Relaxed point defects in AlTaO4 (Pbcn)

Each is one defect in a periodic cell, named by the atoms that it adds and removes. Nearby atoms may have rearranged, and its site needn't be the most stable one. Unless it was free, the lattice is the bulk crystal's, which may come from another functional.

One interstitial C atom (Al16CO64Ta16, charge -2), loosely relaxed in r2SCAN:
97
Lattice="0 0 -9.5181 8.9454 0 -4.7591 0 -11.2861 0" pbc="T T T"
Ta 8.944 -7.547 -13.064
Ta 6.728 -1.888 -13.073
O 7.982 -9.178 -12.303
O 7.751 -6.211 -12.344
O 7.746 -3.515 -12.309
O 7.923 -0.66 -12.242
O 5.661 -4.922 -11.633
O 5.483 -10.671 -11.477
O 5.699 -7.695 -11.514
O 5.491 -2.119 -11.512
Al 6.657 -6.216 -10.813
Ta 2.241 -9.391 -10.69
Ta 6.753 -9.344 -10.661
Al 2.254 -6.419 -10.709
Ta 4.468 -3.742 -10.691
Al 4.477 -0.723 -10.7
O 7.856 -7.427 -10.179
O 3.316 -10.745 -9.865
O 7.926 -10.702 -9.872
O 3.298 -7.781 -9.926
O 3.265 -5.003 -9.921
O 7.738 -4.902 -9.911
O 3.456 -2.135 -9.923
O 7.95 -2.123 -9.902
O 5.617 -6.058 -9.265
O 5.25 -9.423 -9.151
O 1.223 -6.323 -9.158
O 1.012 -9.197 -9.127
C 7.065 -8.11 -9.126
O 1.246 -3.571 -9.122
O 5.7 -3.483 -9.13
O 1.036 -0.685 -9.125
O 5.461 -0.701 -9.122
Ta 4.779 -7.644 -8.48
Al 4.347 -10.651 -8.278
Al 0.016 -10.563 -8.305
Ta 8.897 -7.579 -8.313
Al 2.331 -5.016 -8.322
Al 6.731 -4.876 -8.336
Ta 2.218 -1.958 -8.345
Ta 6.72 -1.879 -8.339
O 3.437 -9.224 -7.487
O 3.381 -6.343 -7.531
O 7.79 -6.185 -7.478
O 3.275 -3.557 -7.541
O 7.733 -3.505 -7.526
O 3.404 -0.717 -7.453
O 7.927 -0.665 -7.481
O 8.028 -9.301 -7.302
O 1.054 -10.665 -6.757
O 1.249 -7.767 -6.762
O 1.245 -5.022 -6.795
O 5.696 -4.994 -6.78
O 5.496 -10.678 -6.741
O 5.729 -7.792 -6.73
O 1.024 -2.119 -6.743
O 5.496 -2.119 -6.738
Ta 2.271 -9.398 -5.964
Al 2.305 -6.413 -5.984
Al 6.734 -6.393 -5.966
Ta 0.05 -3.76 -5.979
Ta 4.491 -3.764 -5.969
Ta 6.728 -9.446 -5.911
Al 4.475 -0.754 -5.912
Al 0.006 -0.738 -5.927
O 3.436 -10.658 -5.086
O 7.905 -10.716 -5.063
O 3.263 -7.786 -5.136
O 7.716 -7.76 -5.127
O 3.304 -5.008 -5.126
O 7.756 -4.991 -5.144
O 3.47 -2.136 -5.139
O 7.955 -2.133 -5.139
O 0.961 -9.173 -4.37
O 1.22 -6.291 -4.423
O 5.668 -6.282 -4.423
O 1.238 -3.546 -4.381
O 5.714 -3.51 -4.398
O 1.059 -0.674 -4.382
O 5.514 -0.655 -4.375
O 5.498 -9.191 -4.312
Al 0.016 -10.576 -3.556
Ta 4.491 -7.554 -3.575
Al 2.229 -4.964 -3.592
Al 6.717 -4.875 -3.637
Ta 2.257 -1.922 -3.562
Al 4.492 -10.558 -3.52
O 3.465 -9.184 -2.757
O 3.25 -3.553 -2.77
O 3.29 -6.306 -2.746
O 3.444 -0.677 -2.744
O 1.079 -10.693 -2.005
O 1.223 -7.769 -1.959
O 1.219 -5.01 -2.017
O 1.029 -2.132 -1.975
Ta 0.02 -3.767 -1.211
Al 0.017 -0.746 -1.175

One interstitial C atom (Al16CO64Ta16, charge -1, atomic moments summing to 0.7 μB), loosely relaxed in r2SCAN:
97
Lattice="0 0 -9.5181 8.9454 0 -4.7591 0 -11.2861 0" pbc="T T T"
Ta 8.936 -7.537 -13.078
Ta 6.706 -1.891 -13.08
O 7.73 -6.231 -12.352
O 7.939 -9.18 -12.278
O 7.724 -3.52 -12.313
O 7.896 -0.641 -12.241
O 5.417 -10.779 -11.561
O 5.648 -4.965 -11.585
O 5.767 -7.766 -11.495
O 5.467 -2.147 -11.509
Ta 6.682 -9.511 -10.763
Al 6.653 -6.268 -10.791
Al 2.273 -6.403 -10.684
Ta 4.459 -3.743 -10.69
Al 4.42 -0.766 -10.712
Al 8.937 -0.744 -10.689
O 8.156 -7.033 -10.088
O 3.388 -10.691 -9.861
O 3.27 -7.778 -9.883
O 3.284 -5.021 -9.866
O 7.665 -4.812 -9.897
O 3.432 -2.136 -9.915
O 7.933 -2.122 -9.903
O 7.876 -10.753 -9.846
C 7.756 -8.22 -9.643
O 5.707 -6.314 -9.183
O 5.476 -0.683 -9.154
O 1.003 -9.193 -9.112
O 5.408 -9.247 -9.142
O 1.209 -6.303 -9.14
O 1.222 -3.556 -9.12
O 5.65 -3.532 -9.106
O 1.031 -0.671 -9.137
Al 0.009 -10.566 -8.316
Al 4.443 -10.585 -8.322
Al 8.942 -10.553 -8.319
Ta 4.503 -7.594 -8.341
Al 2.243 -4.946 -8.314
Al 6.699 -4.914 -8.323
Ta 2.218 -1.922 -8.321
Ta 6.714 -1.892 -8.341
O 3.467 -9.194 -7.508
O 3.303 -6.318 -7.499
O 7.742 -6.257 -7.484
O 3.237 -3.548 -7.53
O 7.707 -3.527 -7.519
O 3.419 -0.674 -7.497
O 7.901 -0.668 -7.48
O 7.999 -9.251 -7.365
O 1.031 -10.656 -6.755
O 5.508 -10.67 -6.77
O 1.26 -7.78 -6.754
O 1.205 -5.031 -6.765
O 5.659 -5.02 -6.784
O 5.48 -2.116 -6.755
O 5.721 -7.788 -6.747
O 1.008 -2.106 -6.74
Al 6.707 -6.398 -5.952
Ta 0.005 -3.747 -5.967
Ta 4.485 -3.748 -5.967
Al 4.466 -0.748 -5.951
Ta 2.222 -9.398 -5.924
Ta 6.728 -9.43 -5.949
Al 2.264 -6.389 -5.932
Al 8.936 -0.755 -5.933
O 7.736 -4.997 -5.153
O 3.448 -2.128 -5.16
O 3.433 -10.672 -5.126
O 7.894 -10.694 -5.075
O 3.291 -7.776 -5.14
O 7.718 -7.763 -5.124
O 3.318 -4.994 -5.124
O 7.934 -2.132 -5.132
O 5.661 -6.294 -4.406
O 1.23 -3.557 -4.375
O 5.695 -3.52 -4.391
O 1.033 -0.662 -4.383
O 5.491 -0.68 -4.405
O 1.1 -9.218 -4.317
O 5.488 -9.214 -4.322
O 1.343 -6.273 -4.348
Al 4.433 -10.595 -3.57
Ta 4.499 -7.577 -3.57
Al 2.286 -4.939 -3.557
Al 6.7 -4.884 -3.622
Ta 2.212 -1.932 -3.593
Ta 0.054 -7.492 -3.501
O 3.243 -3.549 -2.761
O 3.381 -0.692 -2.75
O 3.467 -9.195 -2.742
O 3.34 -6.314 -2.7
O 1.05 -10.688 -1.992
O 1.219 -5.025 -1.998
O 0.998 -2.137 -1.985
O 1.269 -7.774 -1.907
Ta 2.222 -9.416 -1.181
Ta 0.007 -3.765 -1.208

One interstitial C atom (Al16CO64Ta16, charge +1, atomic moments summing to 0.8 μB), loosely relaxed in r2SCAN:
97
Lattice="0 0 -9.5181 8.9454 0 -4.7591 0 -11.2861 0" pbc="T T T"
Al 8.943 -10.567 -13.07
Ta 8.941 -7.525 -13.102
O 7.722 -6.249 -12.333
O 7.717 -3.523 -12.314
O 7.923 -9.177 -12.242
O 7.877 -0.627 -12.24
O 5.397 -10.799 -11.597
O 5.621 -4.96 -11.614
O 5.777 -7.795 -11.47
O 5.463 -2.148 -11.516
Ta 6.594 -9.605 -10.82
Al 6.6 -6.238 -10.828
Ta 4.456 -3.729 -10.692
Ta 8.935 -3.742 -10.727
Al 4.413 -0.808 -10.715
Al 8.932 -0.742 -10.693
Ta 2.267 -9.464 -10.642
Al 2.327 -6.372 -10.638
O 8.206 -7.124 -10.126
O 3.434 -10.709 -9.85
O 7.867 -10.698 -9.867
O 3.288 -7.792 -9.869
O 7.67 -4.891 -9.917
O 3.429 -2.143 -9.905
O 7.935 -2.121 -9.901
O 3.305 -5.016 -9.838
C 7.826 -8.201 -9.716
O 5.486 -9.229 -9.174
O 5.737 -6.347 -9.196
O 5.505 -0.68 -9.175
O 1.006 -9.188 -9.097
O 1.219 -6.293 -9.123
O 1.219 -3.552 -9.116
O 5.668 -3.543 -9.117
O 1.033 -0.653 -9.141
Al 4.497 -10.597 -8.325
Al 8.93 -10.55 -8.313
Ta 4.497 -7.561 -8.321
Al 2.237 -4.921 -8.297
Al 6.705 -4.914 -8.334
Ta 2.217 -1.91 -8.311
Ta 6.716 -1.907 -8.325
O 3.483 -9.201 -7.531
O 3.309 -6.308 -7.49
O 7.755 -6.297 -7.512
O 3.232 -3.541 -7.518
O 7.717 -3.545 -7.527
O 3.429 -0.665 -7.505
O 7.896 -0.646 -7.488
O 7.997 -9.186 -7.411
O 5.516 -10.665 -6.77
O 1.026 -10.646 -6.753
O 1.26 -7.762 -6.757
O 5.716 -7.792 -6.75
O 5.662 -5.034 -6.793
O 5.478 -2.124 -6.758
O 1.199 -5.032 -6.741
O 1 -2.105 -6.74
Ta 2.236 -9.383 -5.985
Al 6.697 -6.394 -5.954
Ta 4.478 -3.758 -5.967
Al 4.457 -0.761 -5.958
Ta 6.705 -9.43 -5.927
Al 2.269 -6.378 -5.924
Al 8.939 -0.748 -5.938
O 7.741 -5.011 -5.162
O 3.439 -2.132 -5.161
O 3.404 -10.657 -5.141
O 7.898 -10.668 -5.087
O 3.277 -7.781 -5.13
O 7.724 -7.764 -5.133
O 3.306 -5.008 -5.11
O 7.931 -2.123 -5.136
O 0.984 -9.128 -4.356
O 5.659 -6.311 -4.402
O 1.215 -3.568 -4.367
O 5.697 -3.521 -4.402
O 5.477 -0.672 -4.41
O 1.021 -0.631 -4.384
O 5.479 -9.22 -4.326
O 1.318 -6.305 -4.311
Al 4.383 -10.606 -3.596
Ta 4.488 -7.578 -3.57
Al 6.703 -4.881 -3.634
Ta 2.198 -1.929 -3.606
Ta 6.694 -1.891 -3.58
Al 2.286 -4.918 -3.542
Ta 0.185 -7.487 -3.314
O 3.23 -3.539 -2.751
O 3.444 -9.197 -2.731
O 3.332 -6.321 -2.69
O 3.365 -0.689 -2.747
O 1.049 -10.647 -1.994
O 1.218 -5.05 -1.989
O 0.989 -2.13 -1.989
O 1.292 -7.759 -1.824
Ta 0.017 -3.756 -1.199

One interstitial C atom (Al16CO64Ta16, charge +3, atomic moments summing to 0.7 μB), loosely relaxed in r2SCAN:
97
Lattice="0 0 -9.5181 8.9454 0 -4.7591 0 -11.2861 0" pbc="T T T"
Ta 6.72 -1.899 -13.067
O 7.959 -9.224 -12.412
O 7.733 -6.322 -12.292
O 7.707 -3.532 -12.282
O 7.935 -0.633 -12.277
O 5.65 -5.026 -11.55
O 5.492 -10.617 -11.496
O 5.681 -7.786 -11.481
O 5.488 -2.093 -11.505
Ta 6.822 -9.399 -10.91
Al 6.699 -6.377 -10.717
Ta 4.472 -3.739 -10.705
Ta 8.928 -3.742 -10.702
Al 4.485 -0.725 -10.668
O 7.787 -7.78 -10.005
O 3.214 -7.717 -9.989
O 7.912 -10.62 -9.921
O 3.269 -5.011 -9.883
O 7.741 -5.027 -9.889
O 3.486 -2.099 -9.886
O 7.925 -2.106 -9.915
O 3.495 -10.532 -9.844
O 1.044 -9.15 -9.157
O 1.189 -6.264 -9.187
O 1.111 -0.635 -9.201
O 5.656 -6.329 -9.149
O 1.222 -3.499 -9.147
O 5.693 -3.545 -9.13
O 5.513 -0.602 -9.113
O 5.764 -9.113 -8.935
Ta 4.241 -7.436 -8.457
Al 8.937 -10.624 -8.39
Al 0.127 -10.599 -8.346
Ta 0.048 -7.505 -8.339
Al 6.697 -4.919 -8.332
Al 2.198 -4.84 -8.35
Ta 2.26 -1.902 -8.308
Ta 6.702 -1.905 -8.334
Al 4.457 -10.585 -8.247
C 6.608 -8.543 -8.021
O 7.703 -9.231 -7.558
O 3.514 -9.093 -7.55
O 7.787 -6.275 -7.503
O 3.248 -6.227 -7.501
O 3.255 -3.524 -7.528
O 7.697 -3.537 -7.523
O 3.432 -0.621 -7.462
O 7.899 -0.647 -7.517
O 5.885 -7.956 -6.99
O 1.077 -10.617 -6.777
O 1.229 -7.736 -6.776
O 5.666 -5.076 -6.769
O 1.178 -4.992 -6.794
O 1.012 -2.115 -6.762
O 5.52 -10.612 -6.705
O 5.483 -2.111 -6.739
Al 2.232 -6.322 -5.951
Ta 4.503 -3.753 -5.959
Ta 8.925 -3.727 -5.955
Al 0.012 -0.755 -5.97
Ta 2.24 -9.372 -5.909
Al 6.795 -6.36 -5.941
Al 4.479 -0.749 -5.911
Ta 6.671 -9.541 -5.598
O 7.683 -7.837 -5.182
O 3.253 -7.726 -5.154
O 7.978 -10.727 -5.093
O 3.422 -10.621 -5.102
O 3.279 -4.982 -5.125
O 7.766 -5.022 -5.108
O 3.482 -2.111 -5.122
O 7.936 -2.113 -5.147
O 0.975 -9.166 -4.364
O 5.67 -6.351 -4.442
O 1.201 -6.226 -4.419
O 1.222 -3.504 -4.383
O 5.708 -3.536 -4.379
O 1.045 -0.642 -4.422
O 5.528 -0.582 -4.367
O 5.435 -9.183 -4.247
Ta 0.058 -7.453 -3.648
Al 6.704 -4.911 -3.573
Al 2.244 -4.836 -3.578
Ta 2.244 -1.891 -3.576
Al 4.396 -10.572 -3.507
Ta 4.422 -7.477 -3.53
O 3.415 -9.139 -2.772
O 3.238 -6.241 -2.751
O 3.253 -3.502 -2.76
O 3.397 -0.613 -2.686
O 0.964 -10.611 -2.059
O 1.174 -7.759 -2.035
O 1.178 -4.971 -2.046
O 1.007 -2.117 -2.011
Ta 2.197 -9.438 -1.235
Al 2.163 -6.321 -1.244
Al 0.019 -0.781 -1.214

One interstitial N atom (Al16NO64Ta16, charge -3), loosely relaxed in r2SCAN:
97
Lattice="0 0 -9.5181 8.9454 0 -4.7591 0 -11.2861 0" pbc="T T T"
Ta 6.696 -1.886 -13.03
Ta 8.871 -7.586 -12.813
O 7.88 -9.299 -12.389
O 7.689 -6.136 -12.362
O 7.714 -3.507 -12.265
O 7.926 -0.677 -12.231
O 5.642 -4.953 -11.576
O 5.524 -10.626 -11.48
O 5.692 -7.709 -11.539
O 5.469 -2.123 -11.487
Ta 2.18 -9.324 -10.666
O 8.241 -7.685 -10.737
Al 6.737 -6.381 -10.685
Al 4.478 -0.693 -10.69
Ta 6.764 -9.243 -10.601
Ta 4.464 -3.817 -10.624
O 3.329 -10.71 -9.871
O 3.271 -7.755 -9.899
O 3.152 -4.991 -9.917
O 7.744 -4.991 -9.868
O 3.448 -2.133 -9.892
O 7.94 -2.108 -9.885
O 7.914 -10.625 -9.849
O 5.3 -9.391 -9.159
N 6.79 -7.753 -9.163
O 5.45 -5.911 -9.233
O 0.996 -9.201 -9.091
O 1.138 -6.351 -9.088
O 1.202 -3.558 -9.089
O 5.707 -3.444 -9.112
O 1.025 -0.69 -9.125
O 5.47 -0.687 -9.117
Ta 8.705 -7.564 -8.558
Ta 4.756 -7.593 -8.451
Al 0.006 -10.585 -8.327
Al 4.375 -10.626 -8.292
Al 2.255 -5.033 -8.309
Al 6.703 -4.873 -8.304
Ta 2.23 -1.947 -8.339
Ta 6.716 -1.863 -8.307
O 3.496 -9.227 -7.484
O 3.388 -6.288 -7.505
O 3.247 -3.556 -7.521
O 7.717 -3.496 -7.519
O 7.93 -0.638 -7.491
O 7.973 -9.209 -7.441
O 7.779 -6.208 -7.448
O 3.408 -0.698 -7.448
O 1.046 -10.657 -6.753
O 1.46 -7.795 -6.823
O 1.212 -5.027 -6.757
O 5.517 -10.664 -6.735
O 5.713 -7.76 -6.705
O 5.692 -4.969 -6.738
O 1.013 -2.129 -6.72
O 5.482 -2.113 -6.72
Ta 2.294 -9.399 -5.968
Al 2.34 -6.408 -5.961
Ta 0.022 -3.756 -5.956
Ta 6.741 -9.383 -5.898
Al 6.753 -6.396 -5.916
Ta 4.467 -3.759 -5.949
Ta 8.931 -3.75 -5.925
Al 0.004 -0.718 -5.912
Al 4.485 -0.727 -5.902
O 3.45 -10.658 -5.071
O 7.912 -10.699 -5.122
O 3.271 -7.779 -5.118
O 7.698 -7.767 -5.068
O 3.272 -4.997 -5.092
O 7.714 -4.958 -5.122
O 3.462 -2.12 -5.126
O 7.927 -2.117 -5.129
O 0.971 -9.16 -4.382
O 1.167 -6.307 -4.435
O 5.625 -6.268 -4.41
O 1.216 -3.544 -4.362
O 5.679 -3.498 -4.364
O 1.055 -0.664 -4.37
O 5.518 -0.644 -4.359
O 5.478 -9.176 -4.342
Al 2.184 -4.965 -3.559
Al 6.654 -4.874 -3.595
Al 0.043 -10.541 -3.538
Al 4.511 -10.527 -3.504
Ta 4.446 -7.538 -3.542
Ta 2.265 -1.921 -3.529
O 3.472 -9.171 -2.75
O 3.233 -6.3 -2.723
O 3.23 -3.547 -2.739
O 3.448 -0.665 -2.733
O 1.059 -10.672 -1.996
O 1.193 -7.794 -1.985
O 1.157 -5.001 -2.006
O 1.014 -2.122 -1.964
Al 2.128 -6.43 -1.159
Al 0.011 -0.74 -1.182

One interstitial N atom (Al16NO64Ta16, charge -1), loosely relaxed in r2SCAN:
97
Lattice="0 0 -9.5181 8.9454 0 -4.7591 0 -11.2861 0" pbc="T T T"
Ta 8.935 -7.533 -13.072
Ta 6.732 -1.867 -13.08
O 7.936 -9.19 -12.335
O 7.75 -6.208 -12.344
O 7.74 -3.498 -12.308
O 7.926 -0.64 -12.245
O 5.668 -4.931 -11.587
O 5.54 -10.616 -11.518
O 5.693 -7.706 -11.502
O 5.501 -2.089 -11.511
Al 6.688 -6.247 -10.788
Ta 2.242 -9.379 -10.706
Ta 6.76 -9.325 -10.665
Al 2.249 -6.367 -10.712
Ta 4.471 -3.71 -10.697
Al 4.501 -0.692 -10.711
N 7.937 -7.525 -10.176
O 3.374 -10.685 -9.884
O 7.927 -10.635 -9.867
O 3.246 -7.731 -9.907
O 3.282 -4.98 -9.89
O 7.731 -4.888 -9.903
O 3.472 -2.096 -9.917
O 7.947 -2.084 -9.906
O 5.27 -9.241 -9.176
O 1.198 -6.285 -9.161
O 5.662 -6.216 -9.195
O 1.01 -9.171 -9.145
O 7.223 -8.178 -9.096
O 1.238 -3.528 -9.127
O 5.695 -3.502 -9.127
O 1.044 -0.652 -9.136
O 5.502 -0.64 -9.141
Ta 4.528 -7.553 -8.375
Al 4.412 -10.567 -8.314
Al 0.012 -10.547 -8.323
Al 2.252 -4.933 -8.329
Al 6.726 -4.889 -8.335
Ta 2.238 -1.902 -8.334
Ta 6.719 -1.873 -8.336
O 3.434 -9.172 -7.499
O 3.299 -6.304 -7.512
O 7.785 -6.228 -7.506
O 3.257 -3.53 -7.536
O 7.729 -3.503 -7.532
O 3.429 -0.651 -7.484
O 7.927 -0.65 -7.494
O 8.07 -9.262 -7.308
O 1.046 -10.625 -6.764
O 5.512 -10.629 -6.772
O 5.731 -7.765 -6.776
O 1.248 -7.746 -6.77
O 1.213 -4.994 -6.78
O 5.679 -4.987 -6.789
O 5.493 -2.092 -6.751
O 1.029 -2.085 -6.744
Al 6.726 -6.376 -5.973
Ta 0.025 -3.717 -5.961
Ta 4.49 -3.734 -5.964
Ta 2.252 -9.374 -5.941
Ta 6.744 -9.41 -5.926
Al 2.249 -6.37 -5.95
Al 0.011 -0.706 -5.935
Al 4.485 -0.715 -5.936
O 7.748 -4.973 -5.157
O 7.905 -10.696 -5.086
O 3.447 -10.628 -5.108
O 3.25 -7.748 -5.138
O 7.718 -7.734 -5.139
O 3.297 -4.979 -5.134
O 3.473 -2.1 -5.15
O 7.953 -2.111 -5.147
O 5.668 -6.264 -4.423
O 1.24 -6.249 -4.385
O 1.245 -3.509 -4.38
O 5.71 -3.496 -4.391
O 1.059 -0.638 -4.39
O 5.524 -0.627 -4.393
O 1.006 -9.173 -4.344
O 5.495 -9.152 -4.346
Ta 0.016 -7.542 -3.569
Ta 4.492 -7.524 -3.568
Al 2.252 -4.906 -3.578
Al 6.714 -4.865 -3.622
Ta 2.261 -1.88 -3.564
Al 0.031 -10.562 -3.539
Al 4.505 -10.527 -3.549
O 3.477 -9.163 -2.759
O 3.259 -3.515 -2.773
O 3.466 -0.638 -2.752
O 3.309 -6.259 -2.739
O 1.093 -10.686 -2.001
O 1.271 -7.731 -1.996
O 1.223 -4.979 -2.015
O 1.031 -2.109 -1.987
Ta 0.012 -3.738 -1.208
Al 0.018 -0.733 -1.179

One interstitial N atom (Al16NO64Ta16, charge +1), loosely relaxed in r2SCAN:
97
Lattice="0 0 -9.5181 8.9454 0 -4.7591 0 -11.2861 0" pbc="T T T"
Ta 8.934 -7.518 -13.108
O 7.724 -6.235 -12.343
O 7.717 -3.52 -12.308
O 7.934 -9.166 -12.235
O 7.881 -0.627 -12.234
O 5.419 -10.78 -11.582
O 5.622 -4.953 -11.618
O 5.794 -7.79 -11.464
O 5.465 -2.141 -11.514
Ta 6.597 -9.566 -10.821
Al 6.601 -6.236 -10.841
Ta 2.253 -9.446 -10.654
Al 2.306 -6.38 -10.66
Ta 4.451 -3.73 -10.694
Ta 8.944 -3.738 -10.725
Al 4.42 -0.797 -10.711
Al 8.931 -0.739 -10.691
O 8.169 -7.171 -10.109
O 3.437 -10.689 -9.857
O 7.868 -10.673 -9.86
O 3.279 -7.788 -9.875
O 7.685 -4.93 -9.922
O 3.433 -2.138 -9.906
O 7.93 -2.12 -9.903
O 3.3 -5.02 -9.848
N 7.809 -8.257 -9.592
O 5.488 -9.214 -9.169
O 5.732 -6.345 -9.203
O 5.506 -0.677 -9.17
O 1.005 -9.182 -9.097
O 1.216 -6.297 -9.131
O 1.221 -3.55 -9.118
O 5.676 -3.548 -9.125
O 1.036 -0.654 -9.136
Al 0.001 -10.565 -8.309
Al 4.495 -10.592 -8.324
Al 8.936 -10.569 -8.301
Ta 4.491 -7.549 -8.322
Al 2.236 -4.922 -8.308
Al 6.707 -4.921 -8.338
Ta 2.22 -1.912 -8.313
Ta 6.714 -1.909 -8.323
O 3.479 -9.193 -7.533
O 3.295 -6.308 -7.49
O 7.751 -6.314 -7.517
O 7.718 -3.55 -7.535
O 3.235 -3.543 -7.523
O 3.428 -0.662 -7.506
O 7.899 -0.659 -7.484
O 8.004 -9.225 -7.371
O 5.512 -10.664 -6.769
O 1.027 -10.647 -6.754
O 5.711 -7.794 -6.753
O 5.661 -5.037 -6.799
O 5.477 -2.125 -6.76
O 1.227 -7.749 -6.728
O 1.198 -5.022 -6.749
O 1.001 -2.108 -6.74
Ta 2.239 -9.39 -5.984
Al 6.697 -6.397 -5.957
Ta 4.48 -3.758 -5.969
Al 4.46 -0.758 -5.957
Ta 6.718 -9.44 -5.93
Al 2.259 -6.368 -5.92
Al 8.941 -0.754 -5.93
O 7.74 -5.011 -5.17
O 3.441 -2.129 -5.162
O 3.408 -10.654 -5.139
O 7.895 -10.681 -5.072
O 3.276 -7.775 -5.138
O 7.714 -7.766 -5.126
O 3.307 -5.002 -5.112
O 7.933 -2.127 -5.134
O 1.016 -9.161 -4.354
O 5.659 -6.307 -4.404
O 1.215 -3.563 -4.371
O 5.698 -3.517 -4.406
O 5.479 -0.67 -4.406
O 1.019 -0.64 -4.384
O 5.478 -9.216 -4.315
O 1.322 -6.293 -4.314
Al 4.395 -10.601 -3.591
Ta 4.481 -7.575 -3.586
Al 6.704 -4.873 -3.64
Ta 2.207 -1.928 -3.6
Ta 6.698 -1.89 -3.576
Al 2.285 -4.921 -3.543
Ta 0.151 -7.508 -3.384
O 3.232 -3.536 -2.757
O 3.452 -9.194 -2.734
O 3.339 -6.321 -2.692
O 3.376 -0.683 -2.747
O 1.055 -10.662 -1.989
O 1.22 -5.038 -1.99
O 0.995 -2.131 -1.989
O 1.275 -7.759 -1.877
Ta 0.018 -3.756 -1.203

One interstitial N atom (Al16NO64Ta16, charge +3), loosely relaxed in r2SCAN:
97
Lattice="0 0 -9.5181 8.9454 0 -4.7591 0 -11.2861 0" pbc="T T T"
Ta 6.72 -1.899 -13.066
O 7.951 -9.237 -12.433
O 7.729 -6.311 -12.306
O 7.705 -3.528 -12.279
O 7.939 -0.638 -12.279
O 5.645 -5.024 -11.551
O 5.493 -10.607 -11.494
O 5.674 -7.783 -11.481
O 5.489 -2.088 -11.507
Ta 6.837 -9.392 -10.918
Al 6.701 -6.374 -10.728
Ta 4.469 -3.737 -10.703
Ta 8.929 -3.742 -10.702
Al 4.49 -0.718 -10.664
O 7.819 -7.772 -10.08
O 3.209 -7.714 -9.991
O 7.912 -10.619 -9.92
O 3.268 -5.014 -9.885
O 7.739 -5.028 -9.888
O 3.489 -2.096 -9.885
O 7.924 -2.107 -9.916
O 3.507 -10.515 -9.839
O 1.045 -9.15 -9.159
O 1.184 -6.268 -9.191
O 1.12 -0.636 -9.203
O 5.665 -6.336 -9.147
O 1.223 -3.502 -9.146
O 5.69 -3.547 -9.132
O 5.515 -0.597 -9.11
O 5.782 -9.106 -8.924
Ta 4.245 -7.444 -8.464
Al 2.198 -4.847 -8.351
Al 0.133 -10.603 -8.348
Ta 0.038 -7.506 -8.341
Al 6.698 -4.917 -8.328
Ta 2.263 -1.905 -8.307
Ta 6.702 -1.907 -8.333
Al 4.466 -10.584 -8.233
N 6.717 -8.422 -8.055
O 7.67 -9.294 -7.488
O 3.517 -9.092 -7.545
O 3.251 -6.237 -7.503
O 7.799 -6.247 -7.484
O 3.256 -3.53 -7.529
O 7.695 -3.532 -7.522
O 7.906 -0.658 -7.519
O 3.43 -0.623 -7.46
O 5.894 -7.971 -6.971
O 1.076 -10.618 -6.777
O 1.231 -7.742 -6.783
O 5.666 -5.078 -6.766
O 1.177 -4.997 -6.795
O 1.014 -2.119 -6.764
O 5.508 -10.627 -6.692
O 5.48 -2.114 -6.738
Al 2.227 -6.326 -5.953
Ta 4.503 -3.756 -5.958
Ta 8.925 -3.726 -5.954
Al 0.014 -0.76 -5.973
Ta 2.235 -9.371 -5.907
Al 6.805 -6.356 -5.929
Al 4.473 -0.752 -5.906
Ta 6.66 -9.568 -5.585
O 7.675 -7.845 -5.173
O 3.243 -7.727 -5.153
O 7.988 -10.739 -5.095
O 3.411 -10.621 -5.097
O 3.273 -4.986 -5.126
O 7.766 -5.014 -5.101
O 3.483 -2.112 -5.119
O 7.937 -2.114 -5.146
O 0.956 -9.166 -4.362
O 5.663 -6.349 -4.444
O 1.185 -6.237 -4.417
O 1.221 -3.506 -4.384
O 5.705 -3.533 -4.378
O 1.049 -0.65 -4.428
O 5.534 -0.565 -4.366
O 5.414 -9.171 -4.246
Ta 0.02 -7.45 -3.662
Al 0.003 -10.641 -3.638
Al 6.7 -4.905 -3.572
Al 2.239 -4.839 -3.579
Ta 2.25 -1.895 -3.572
Al 4.39 -10.566 -3.503
Ta 4.42 -7.471 -3.53
O 3.407 -9.135 -2.77
O 3.229 -6.241 -2.752
O 3.252 -3.504 -2.762
O 3.397 -0.609 -2.682
O 0.962 -10.615 -2.063
O 1.159 -7.762 -2.046
O 1.179 -4.966 -2.046
O 1.012 -2.12 -2.011
Al 2.15 -6.325 -1.251
Ta 2.19 -9.436 -1.239
Al 0.024 -0.787 -1.214
